Relaxed crystal structures

LiVF3 (Pmn21), relaxed in r2SCAN+U:
{"group": "Pmn2_1", "cell": {"a": 3.138, "b": 7.786, "c": 4.646}, "sites": [["Li", "2a", 0.5, 0.4138, 0.52], ["V", "2a", 0, 0.1598, -0.0123], ["F", "2a", 0, 0.9403, 0.2441], ["F", "2a", 0.5, 0.2591, 0.2258], ["F", "2a", 0, 0.3917, 0.7516]]}
